NaTi2CSb (P4/mmm)

This crystal was built from KTi2CP (P4mm; itself a randomly generated crystal) by replacing K by Na, then replacing P by Sb.

How was it computed?
We optimised the atoms and lattice with plane-wave PBEsol in VASP, keeping the symmetry. For comparison we relaxed it with the machine-learned potential MACE-MPA-0.

Computing times, on virtual CPUs of a shared server
Method | k-points | One run
PBEsol (VASP) | 9×9×6 | not given
rSCAN (GPAW) | 9×9×6 | 2.3 min on 8 CPUs
HSE06 (VASP) | 5×5×4 | not given
MACE-MPA-0 | n/a | under 1 s on 1 CPU
One run is the wall time to compute the 5-atom cell from scratch, at fixed geometry with those k-points, plus any analysis of its bands, orbitals and charges, which differs between methods.

An atom moved by 0.8 Å as the cell relaxed, so its bonds may not be those that it was built with. The cell's proportions changed by 33% as it relaxed. A machine-learned potential finds that this structure, once disturbed, distorts and gains at least 41 meV per atom. The density of states is a broadened average over interpolated bands, and can be 20% or more from the value at the Fermi level itself. The formation energy's elemental references include diamond-cubic C.

Where are the atoms?
The crystal is tetragonal (P4/mmm). Its primitive cell in JSON:
{"lattice_angstrom": [[4.1959, 0.0, 0.0], [0.0, 4.1959, 0.0], [0.0, 0.0, 4.563]], "species": ["C", "Sb", "Na", "Ti", "Ti"], "fractional": [[0.5, 0.5, 0.3635], [0.0, 0.0, 0.8635], [0.5, 0.5, 0.8635], [0.0, 0.5, 0.3635], [0.5, 0.0, 0.3635]]}

What does the calculation predict?
Property | Method and value
Formation energy (eV/atom) | PBEsol gives −0.192, MACE-MPA-0 gives −0.168
Volume per atom (Å³) | PBEsol gives 16.07, MACE-MPA-0 gives 17.02
Bulk modulus (GPa) | MACE-MPA-0 gives 85
Density of states at E_F (states/eV per atom) | PBEsol gives 0.82

It has no band gap in PBEsol, and the states at the Fermi level are mainly Ti d. Local-orbital PBE in the program CP2K has no result, as it failed a test of convergence.

What is known of its stability?
At 0 K, PBEsol finds no imaginary vibration at the zone centre, though MACE-MPA-0 finds it unstable, with imaginary vibration at the zone centre (down to 80i cm⁻¹).